Relaxed structures from a DFT study of the bcc W(110) / 12.3 C atoms per nm² / bcc W(110) junction

They can include metastable forms and reference structures, such as a clean host or a free molecule. Learned potentials proposed many of the starting structures, and made any amorphous part.

The stack (C7W79), relaxed in r2SCAN under constraints:
86
Lattice="7.7624 0 0 2.5875 7.3185 0 0 0 34" pbc="T T F"
W 3.881 0 6.5
W 1.294 0.915 6.5
W 6.469 1.83 6.5
W 3.881 2.744 6.5
W 1.294 3.659 6.5
W 6.469 4.574 6.5
W 3.881 5.489 6.5
W 9.056 6.404 6.5
W 0 0 8.741
W 5.175 0.915 8.741
W 2.587 1.83 8.741
W 7.762 2.744 8.741
W 5.175 3.659 8.741
W 2.587 4.574 8.741
W 7.762 5.489 8.741
W 5.175 6.404 8.741
W 1.299 0.91 10.998
W 6.482 1.83 10.972
W 3.881 2.752 10.972
W 9.055 3.666 10.983
W 6.47 4.588 10.985
W 3.878 5.486 11
W 9.059 6.403 10.985
W 6.467 7.317 10.988
W 5.191 0.93 13.168
W 2.59 1.854 13.2
W 7.751 2.752 13.213
W 5.186 3.654 13.19
W 7.749 5.494 13.249
W 10.332 7.294 13.236
W 2.567 4.589 13.262
W 5.155 6.372 13.294
W 1.4 0.817 15.359
W 3.98 2.822 15.434
W 4.098 0.31 15.462
W 6.611 1.799 15.47
W 8.985 3.574 15.499
C 5.143 6.387 15.535
W 6.311 4.698 15.556
W 8.898 6.441 15.594
W 3.452 5.415 15.833
C 8.284 2.013 16.792
C 5.622 3.034 16.778
C 7.895 4.939 16.806
C 2.793 3.694 16.906
W 5.402 6.716 17.761
W 7.683 0.377 17.984
W 5.011 1.173 17.951
W 2.265 2.052 18.041
W 7.256 3.291 18.039
W 9.465 5.032 18.036
C 3.566 5.927 18.084
W 4.494 4.016 18.176
C 7.038 6.634 18.954
W 6.131 5.091 20.231
W 0.856 1.373 20.348
W 6.054 2.272 20.289
W 8.657 4.054 20.348
W 3.5 5.956 20.255
W 8.639 6.844 20.255
W 3.414 0.537 20.399
W 3.458 3.18 20.384
W 4.779 4.123 22.545
W 7.361 5.944 22.541
W 7.351 0.449 22.558
W 4.777 1.371 22.561
W 2.173 2.287 22.597
W 7.339 3.203 22.553
W 2.182 5.041 22.553
W 4.767 6.854 22.556
W 3.473 0.46 24.801
W 0.885 1.375 24.801
W 6.06 2.29 24.801
W 3.473 3.205 24.801
W 8.648 4.119 24.801
W 6.06 5.034 24.801
W 3.473 5.949 24.801
W 8.648 6.864 24.801
W 7.354 0.46 27.041
W 4.767 1.375 27.041
W 2.179 2.29 27.041
W 7.354 3.205 27.041
W 4.767 4.119 27.041
W 2.179 5.034 27.041
W 7.354 5.949 27.041
W 4.767 6.864 27.041

The stack (C7W78), relaxed in r2SCAN under constraints:
85
Lattice="7.7624 0 0 2.5875 7.3185 0 0 0 34" pbc="T T F"
W 3.881 0 6.5
W 1.294 0.915 6.5
W 6.469 1.83 6.5
W 3.881 2.744 6.5
W 1.294 3.659 6.5
W 6.469 4.574 6.5
W 3.881 5.489 6.5
W 9.056 6.404 6.5
W 0 0 8.741
W 5.175 0.915 8.741
W 2.587 1.83 8.741
W 7.762 2.744 8.741
W 5.175 3.659 8.741
W 2.587 4.574 8.741
W 7.762 5.489 8.741
W 5.175 6.404 8.741
W 1.284 0.907 10.987
W 6.47 1.828 10.996
W 3.887 2.751 10.954
W 1.295 3.663 10.963
W 6.47 4.575 10.981
W 3.885 5.505 11.005
W 9.062 6.407 10.99
W 6.462 7.316 10.992
W 5.153 0.969 13.177
W 2.579 1.824 13.169
W 7.787 2.77 13.197
W 5.184 3.688 13.237
W 2.622 4.502 13.161
W 7.762 5.5 13.222
W 5.166 6.387 13.277
W 10.286 7.277 13.357
C 9.436 5.779 14.644
W 1.672 0.83 15.445
W 6.709 1.886 15.405
W 3.946 2.603 15.467
W 8.869 3.907 15.558
W 6.183 4.721 15.629
W 3.574 5.548 15.616
W 7.834 6.918 15.554
C 3.464 0.907 16.516
C 8.334 2.011 16.682
C 5.616 2.979 16.732
C 2.803 3.87 16.727
W 5.453 6.618 17.597
W 8.437 5.559 17.838
W 7.696 0.331 17.878
W 5.002 1.204 17.938
W 2.274 2.23 17.924
C 3.443 5.903 17.932
W 7.251 3.177 17.996
W 4.435 4.075 18.007
C 7.073 6.633 18.885
W 6.15 5.069 20.143
W 3.502 5.94 20.076
W 0.897 1.38 20.231
W 6.091 2.29 20.24
W 8.717 4.083 20.23
W 3.441 0.519 20.27
W 3.502 3.174 20.281
W 8.702 6.873 20.266
W 4.814 4.137 22.444
W 2.224 5.044 22.448
W 4.796 6.859 22.443
W 7.398 0.47 22.469
W 4.802 1.381 22.479
W 2.215 2.296 22.493
W 7.395 3.218 22.451
W 7.39 5.952 22.46
W 3.512 0.468 24.704
W 0.925 1.383 24.704
W 6.1 2.298 24.704
W 3.512 3.212 24.704
W 8.687 4.127 24.704
W 6.1 5.042 24.704
W 3.512 5.957 24.704
W 8.687 6.872 24.704
W 7.394 0.468 26.945
W 4.806 1.383 26.945
W 2.219 2.298 26.945
W 7.394 3.212 26.945
W 4.806 4.127 26.945
W 2.219 5.042 26.945
W 7.394 5.957 26.945
W 4.806 6.872 26.945

One of the parted halves (C4W40), relaxed in r2SCAN with the first 16 atoms held:
44
Lattice="7.7624 0 0 2.5875 7.3185 0 0 0 34" pbc="T T F"
W 3.881 0 6.5
W 1.294 0.915 6.5
W 6.469 1.83 6.5
W 3.881 2.744 6.5
W 1.294 3.659 6.5
W 6.469 4.574 6.5
W 3.881 5.489 6.5
W 9.056 6.404 6.5
W 0 0 8.741
W 5.175 0.915 8.741
W 2.587 1.83 8.741
W 7.762 2.744 8.741
W 5.175 3.659 8.741
W 2.587 4.574 8.741
W 7.762 5.489 8.741
W 5.175 6.404 8.741
W 1.292 0.91 10.98
W 6.459 1.817 10.999
W 3.895 2.756 10.966
W 1.301 3.666 10.96
W 6.462 4.563 10.971
W 3.893 5.498 11.008
W 9.067 6.408 10.981
W 6.468 7.315 10.997
W 2.618 1.839 13.143
W 5.161 0.912 13.242
W 7.791 2.752 13.193
W 2.584 4.56 13.234
W 7.745 5.479 13.159
W 5.167 3.643 13.252
W 5.185 6.401 13.311
W 2.584 7.299 13.261
W 9.051 3.705 15.349
W 1.661 1.06 15.383
W 6.741 1.809 15.383
W 6.437 4.501 15.436
W 8.547 6.372 15.441
W 3.688 5.593 15.51
W 3.987 2.629 15.597
C 10.322 7.304 15.64
C 5.013 0.849 15.94
W 6.05 6.99 16.502
C 4.627 4.064 16.822
C 5.197 5.258 17.115

One of the parted halves (C3W40), relaxed in r2SCAN with the first 16 atoms held:
43
Lattice="7.7624 0 0 2.5875 7.3185 0 0 0 34" pbc="T T F"
W 0 0 25.092
W 5.174 0.914 25.092
W 2.587 1.829 25.092
W 7.762 2.744 25.092
W 5.174 3.659 25.092
W 2.587 4.574 25.092
W 7.762 5.489 25.092
W 5.174 6.403 25.092
W 3.881 0 27.332
W 1.293 0.914 27.332
W 6.468 1.829 27.332
W 3.881 2.744 27.332
W 1.293 3.659 27.332
W 6.468 4.574 27.332
W 3.881 5.489 27.332
W 9.056 6.403 27.332
C 5.677 5.743 17.216
C 2.697 7.066 17.296
C 7.814 2.701 17.902
W 3.967 5.56 18.18
W 6.215 1.577 18.337
W 6.608 4.359 18.33
W 6.404 7.237 18.348
W 1.217 1.011 18.402
W 3.935 2.72 18.441
W 1.613 3.81 18.439
W 9.033 6.339 18.45
W 7.757 0.005 20.619
W 5.161 0.89 20.641
W 2.616 1.852 20.599
W 7.765 2.738 20.583
W 5.172 3.649 20.553
W 7.73 5.456 20.626
W 5.166 6.413 20.575
W 2.612 4.614 20.664
W 1.3 0.92 22.844
W 6.473 1.834 22.835
W 3.885 2.748 22.846
W 1.293 3.654 22.849
W 6.47 4.574 22.834
W 3.87 0.001 22.865
W 3.888 5.496 22.859
W 9.048 6.404 22.86

One of the parted halves (C5W40), relaxed in r2SCAN with the first 16 atoms held:
45
Lattice="7.7624 0 0 2.5875 7.3185 0 0 0 34" pbc="T T F"
W 3.881 0 6.5
W 1.294 0.915 6.5
W 6.469 1.83 6.5
W 3.881 2.744 6.5
W 1.294 3.659 6.5
W 6.469 4.574 6.5
W 3.881 5.489 6.5
W 9.056 6.404 6.5
W 0 0 8.741
W 5.175 0.915 8.741
W 2.587 1.83 8.741
W 7.762 2.744 8.741
W 5.175 3.659 8.741
W 2.587 4.574 8.741
W 7.762 5.489 8.741
W 5.175 6.404 8.741
W 1.289 0.915 10.973
W 6.461 1.821 11.001
W 3.9 2.757 10.971
W 1.301 3.671 10.961
W 6.464 4.56 10.971
W 3.893 5.505 11.006
W 9.061 6.408 10.984
W 6.474 7.314 10.997
W 2.612 1.852 13.11
W 7.785 2.747 13.206
W 5.179 3.668 13.239
W 7.757 5.468 13.174
W 10.322 7.288 13.233
W 5.135 0.925 13.278
W 2.586 4.543 13.255
W 5.18 6.39 13.269
W 1.571 1.016 15.304
W 6.739 1.82 15.375
W 1.345 3.65 15.484
W 6.488 4.542 15.482
W 3.697 5.596 15.458
W 8.485 6.351 15.465
C 10.244 7.257 15.59
C 4.959 0.85 15.723
W 4.02 2.724 15.672
W 5.967 7.244 16.628
C 2.514 1.975 16.783
C 4.731 4.198 16.822
C 5.242 5.419 17.111

One of the parted halves (C2W40), relaxed in r2SCAN with the first 16 atoms held:
42
Lattice="7.7624 0 0 2.5875 7.3185 0 0 0 34" pbc="T T F"
W 0 0 25.092
W 5.174 0.914 25.092
W 2.587 1.829 25.092
W 7.762 2.744 25.092
W 5.174 3.659 25.092
W 2.587 4.574 25.092
W 7.762 5.489 25.092
W 5.174 6.403 25.092
W 3.881 0 27.332
W 1.293 0.914 27.332
W 6.468 1.829 27.332
W 3.881 2.744 27.332
W 1.293 3.659 27.332
W 6.468 4.574 27.332
W 3.881 5.489 27.332
W 9.056 6.403 27.332
C 7.683 2.856 17.267
C 5.246 6.301 17.267
W 6.467 4.573 18.208
W 1.294 0.911 18.278
W 3.897 0.016 18.431
W 6.454 1.81 18.431
W 1.317 3.664 18.431
W 3.858 5.48 18.431
W 3.888 2.746 18.452
W 9.049 6.397 18.453
W 0.002 0.001 20.578
W 2.585 1.826 20.578
W 7.761 2.744 20.6
W 5.178 3.66 20.576
W 7.759 5.485 20.576
W 5.175 6.401 20.6
W 5.175 0.913 20.67
W 2.587 4.572 20.671
W 3.882 0.001 22.847
W 1.293 0.914 22.837
W 6.468 1.827 22.847
W 1.295 3.658 22.847
W 6.468 4.573 22.837
W 3.879 5.487 22.847
W 3.882 2.744 22.86
W 9.055 6.402 22.86

One of the parted halves (C6W40), relaxed in r2SCAN with the first 16 atoms held:
46
Lattice="7.7624 0 0 2.5875 7.3185 0 0 0 34" pbc="T T F"
W 3.881 0 6.5
W 1.294 0.915 6.5
W 6.469 1.83 6.5
W 3.881 2.744 6.5
W 1.294 3.659 6.5
W 6.469 4.574 6.5
W 3.881 5.489 6.5
W 9.056 6.404 6.5
W 0 0 8.741
W 5.175 0.915 8.741
W 2.587 1.83 8.741
W 7.762 2.744 8.741
W 5.175 3.659 8.741
W 2.587 4.574 8.741
W 7.762 5.489 8.741
W 5.175 6.404 8.741
W 3.89 0.014 11.006
W 1.305 0.916 10.977
W 6.46 1.832 11.005
W 3.877 2.735 10.986
W 9.04 3.642 10.996
W 6.468 4.58 10.974
W 3.88 5.479 10.957
W 9.037 6.398 10.957
W 10.334 7.308 13.107
W 5.172 3.657 13.203
W 2.569 4.572 13.176
W 7.774 5.517 13.223
W 5.176 6.4 13.22
W 5.181 0.934 13.292
W 2.607 1.824 13.278
W 7.748 2.739 13.285
W 3.747 5.512 15.302
W 0.84 0.805 15.36
W 1.501 3.583 15.442
W 6.595 4.561 15.39
W 8.893 6.511 15.543
W 4.331 2.815 15.61
W 6.089 7.272 15.607
C 2.565 1.825 15.656
C 5.303 0.985 15.818
W 6.877 2.157 16.505
C 4.891 4.443 16.791
C 8.356 5.05 16.813
C 5.35 5.739 16.77
C 7.837 3.839 17.115

One of the parted halves (CW40), relaxed in r2SCAN with the first 16 atoms held:
41
Lattice="7.7624 0 0 2.5875 7.3185 0 0 0 34" pbc="T T F"
W 0 0 25.092
W 5.174 0.914 25.092
W 2.587 1.829 25.092
W 7.762 2.744 25.092
W 5.174 3.659 25.092
W 2.587 4.574 25.092
W 7.762 5.489 25.092
W 5.174 6.403 25.092
W 3.881 0 27.332
W 1.293 0.914 27.332
W 6.468 1.829 27.332
W 3.881 2.744 27.332
W 1.293 3.659 27.332
W 6.468 4.574 27.332
W 3.881 5.489 27.332
W 9.056 6.403 27.332
C 7.762 2.744 17.313
W 1.263 0.954 18.361
W 6.419 1.794 18.423
W 3.881 2.744 18.444
W 1.342 3.694 18.423
W 6.498 4.534 18.361
W 3.901 5.504 18.445
W 9.056 6.403 18.444
W 6.447 7.302 18.445
W 7.754 0.013 20.587
W 5.135 0.888 20.637
W 2.575 1.839 20.586
W 7.762 2.744 20.628
W 5.186 3.649 20.586
W 2.626 4.6 20.637
W 7.77 5.475 20.587
W 5.174 6.403 20.578
W 1.295 0.912 22.846
W 6.464 1.827 22.847
W 1.297 3.662 22.847
W 6.467 4.577 22.845
W 3.883 5.49 22.845
W 6.466 7.317 22.845
W 3.881 2.744 22.857
W 9.056 6.403 22.856

One of the parted halves (C3W40), relaxed in r2SCAN with the first 16 atoms held:
43
Lattice="7.7624 0 0 2.5875 7.3185 0 0 0 34" pbc="T T F"
W 3.881 0 6.5
W 1.294 0.915 6.5
W 6.469 1.83 6.5
W 3.881 2.744 6.5
W 1.294 3.659 6.5
W 6.469 4.574 6.5
W 3.881 5.489 6.5
W 9.056 6.404 6.5
W 0 0 8.741
W 5.175 0.915 8.741
W 2.587 1.83 8.741
W 7.762 2.744 8.741
W 5.175 3.659 8.741
W 2.587 4.574 8.741
W 7.762 5.489 8.741
W 5.175 6.404 8.741
W 3.89 0.005 10.971
W 1.305 0.911 10.983
W 6.459 1.821 10.974
W 3.877 2.747 10.994
W 1.296 3.658 10.968
W 6.47 4.583 10.983
W 3.881 5.488 11.008
W 9.06 6.397 10.992
W 2.585 1.838 13.183
W 7.715 2.708 13.176
W 5.176 3.66 13.243
W 7.779 5.484 13.18
W 2.592 7.315 13.248
W 5.181 0.917 13.267
W 2.587 4.573 13.275
W 5.194 6.413 13.255
W 8.779 3.457 15.348
W 3.99 0.076 15.404
W 1.325 0.911 15.419
W 3.829 2.832 15.438
W 6.499 4.612 15.409
W 9.132 6.335 15.449
W 4.193 5.676 15.616
W 6.427 1.823 15.741
C 2.572 4.568 15.741
C 7.582 0.282 16.605
C 5.352 3.449 16.594

One of the parted halves (C4W40), relaxed in r2SCAN with the first 16 atoms held:
44
Lattice="7.7624 0 0 2.5875 7.3185 0 0 0 34" pbc="T T F"
W 0 0 25.092
W 5.174 0.914 25.092
W 2.587 1.829 25.092
W 7.762 2.744 25.092
W 5.174 3.659 25.092
W 2.587 4.574 25.092
W 7.762 5.489 25.092
W 5.174 6.403 25.092
W 3.881 0 27.332
W 1.293 0.914 27.332
W 6.468 1.829 27.332
W 3.881 2.744 27.332
W 1.293 3.659 27.332
W 6.468 4.574 27.332
W 3.881 5.489 27.332
W 9.056 6.403 27.332
C 1.071 2.343 16.717
C 2.386 2.483 17.01
W 6.917 2.114 17.336
C 5.289 1.047 17.905
W 3.952 2.607 18.237
C 7.783 5.51 18.185
W 9.019 3.875 18.322
W 1.375 0.92 18.395
W 6.206 4.275 18.447
W 9.255 6.871 18.393
W 3.839 5.508 18.483
W 6.397 7.052 18.453
W 7.761 2.734 20.517
W 5.179 0.928 20.59
W 2.602 1.831 20.582
W 2.598 4.576 20.598
W 7.779 5.487 20.573
W 5.155 6.38 20.639
W 0.012 0.013 20.675
W 5.156 3.635 20.69
W 3.897 0.004 22.834
W 6.472 1.83 22.835
W 9.042 3.652 22.825
W 1.305 0.918 22.862
W 3.864 2.737 22.865
W 6.472 4.575 22.851
W 3.871 5.485 22.873
W 9.046 6.395 22.853

One of the parted halves (C2W40), relaxed in r2SCAN with the first 16 atoms held:
42
Lattice="7.7624 0 0 2.5875 7.3185 0 0 0 34" pbc="T T F"
W 3.881 0 6.5
W 1.294 0.915 6.5
W 6.469 1.83 6.5
W 3.881 2.744 6.5
W 1.294 3.659 6.5
W 6.469 4.574 6.5
W 3.881 5.489 6.5
W 9.056 6.404 6.5
W 0 0 8.741
W 5.175 0.915 8.741
W 2.587 1.83 8.741
W 7.762 2.744 8.741
W 5.175 3.659 8.741
W 2.587 4.574 8.741
W 7.762 5.489 8.741
W 5.175 6.404 8.741
W 3.881 0 10.996
W 1.293 0.913 10.985
W 6.47 1.831 10.972
W 3.883 2.745 10.985
W 1.294 3.659 10.995
W 6.467 4.574 10.985
W 3.88 5.488 10.972
W 9.057 6.406 10.985
W 0 0 13.162
W 2.587 1.831 13.232
W 5.175 3.66 13.161
W 7.763 5.488 13.232
W 5.172 0.913 13.255
W 7.765 2.747 13.256
W 2.585 4.572 13.256
W 5.178 6.407 13.255
W 1.278 0.899 15.401
W 6.474 1.834 15.38
W 3.903 2.752 15.401
W 6.446 4.567 15.401
W 3.876 5.486 15.38
W 9.071 6.421 15.401
W 3.882 0 15.558
W 1.294 3.66 15.623
C 2.513 1.936 16.566
C 7.834 5.388 16.565

One of the parted halves (C5W40), relaxed in r2SCAN with the first 16 atoms held:
45
Lattice="7.7624 0 0 2.5875 7.3185 0 0 0 34" pbc="T T F"
W 0 0 25.092
W 5.174 0.914 25.092
W 2.587 1.829 25.092
W 7.762 2.744 25.092
W 5.174 3.659 25.092
W 2.587 4.574 25.092
W 7.762 5.489 25.092
W 5.174 6.403 25.092
W 3.881 0 27.332
W 1.293 0.914 27.332
W 6.468 1.829 27.332
W 3.881 2.744 27.332
W 1.293 3.659 27.332
W 6.468 4.574 27.332
W 3.881 5.489 27.332
W 9.056 6.403 27.332
C 0.908 2.352 16.721
C 2.229 2.427 17.012
C 5.062 3.778 17.052
W 6.711 2.272 17.205
C 5.31 1.094 18.108
W 3.857 2.604 18.16
C 7.857 5.567 18.238
W 1.322 0.887 18.349
W 3.877 5.435 18.349
W 9.019 3.869 18.374
W 9.299 6.921 18.366
W 6.284 4.344 18.528
W 6.39 7.057 18.46
W 5.181 0.952 20.555
W 2.58 1.825 20.594
W 7.775 2.729 20.558
W 2.617 4.562 20.576
W 7.801 5.504 20.601
W 5.166 6.381 20.627
W 5.147 3.642 20.721
W 2.611 7.311 20.659
W 3.894 0.004 22.832
W 6.471 1.822 22.834
W 9.038 3.653 22.827
W 9.051 6.399 22.848
W 1.308 0.914 22.861
W 3.864 2.73 22.862
W 6.472 4.577 22.859
W 3.869 5.485 22.872

One of the parted halves (W40), relaxed in r2SCAN with the first 16 atoms held:
40
Lattice="7.7624 0 0 2.5875 7.3185 0 0 0 34" pbc="T T F"
W 3.881 0 6.5
W 1.294 0.915 6.5
W 6.469 1.83 6.5
W 3.881 2.744 6.5
W 1.294 3.659 6.5
W 6.469 4.574 6.5
W 3.881 5.489 6.5
W 9.056 6.404 6.5
W 0 0 8.741
W 5.175 0.915 8.741
W 2.587 1.83 8.741
W 7.762 2.744 8.741
W 5.175 3.659 8.741
W 2.587 4.574 8.741
W 7.762 5.489 8.741
W 5.175 6.404 8.741
W 3.881 0 10.984
W 1.294 0.915 10.984
W 6.469 1.829 10.984
W 3.881 2.744 10.984
W 1.294 3.659 10.984
W 6.469 4.574 10.984
W 3.881 5.488 10.984
W 9.056 6.403 10.984
W 0 0 13.232
W 5.175 0.914 13.232
W 2.588 1.829 13.232
W 7.763 2.744 13.232
W 5.175 3.659 13.232
W 2.588 4.573 13.232
W 7.763 5.488 13.232
W 5.175 6.403 13.232
W 1.293 0.914 15.392
W 6.469 1.829 15.392
W 3.882 2.744 15.392
W 1.294 3.659 15.393
W 6.468 4.573 15.392
W 3.881 5.488 15.392
W 9.056 6.403 15.392
W 6.468 7.318 15.392

One of the parted halves (C7W40), relaxed in r2SCAN with the first 16 atoms held:
47
Lattice="7.7624 0 0 2.5875 7.3185 0 0 0 34" pbc="T T F"
W 0 0 25.092
W 5.174 0.914 25.092
W 2.587 1.829 25.092
W 7.762 2.744 25.092
W 5.174 3.659 25.092
W 2.587 4.574 25.092
W 7.762 5.489 25.092
W 5.174 6.403 25.092
W 3.881 0 27.332
W 1.293 0.914 27.332
W 6.468 1.829 27.332
W 3.881 2.744 27.332
W 1.293 3.659 27.332
W 6.468 4.574 27.332
W 3.881 5.489 27.332
W 9.056 6.403 27.332
C 5.384 3.265 16.475
C 4.668 4.348 16.824
W 6.61 1.703 16.953
C 2.808 7.299 17.056
C 2.299 2.599 17.194
C 7.702 5.46 18.128
W 3.872 5.66 18.102
W 3.989 2.568 18.18
C 5.299 0.985 18.25
W 1.395 1.12 18.316
W 9.139 3.953 18.342
W 6.301 4.112 18.312
C 7.577 2.514 18.443
W 9.191 6.738 18.448
W 6.317 6.963 18.501
W 2.615 4.587 20.549
W 5.163 0.927 20.56
W 2.605 1.836 20.633
W 7.745 2.72 20.56
W 5.152 3.651 20.639
W 7.748 5.468 20.611
W 5.137 6.386 20.636
W 2.603 7.31 20.688
W 3.892 0.001 22.847
W 6.468 1.831 22.836
W 9.053 3.663 22.837
W 6.472 4.572 22.84
W 9.052 6.4 22.841
W 1.305 0.924 22.866
W 3.877 2.744 22.851
W 3.875 5.483 22.876
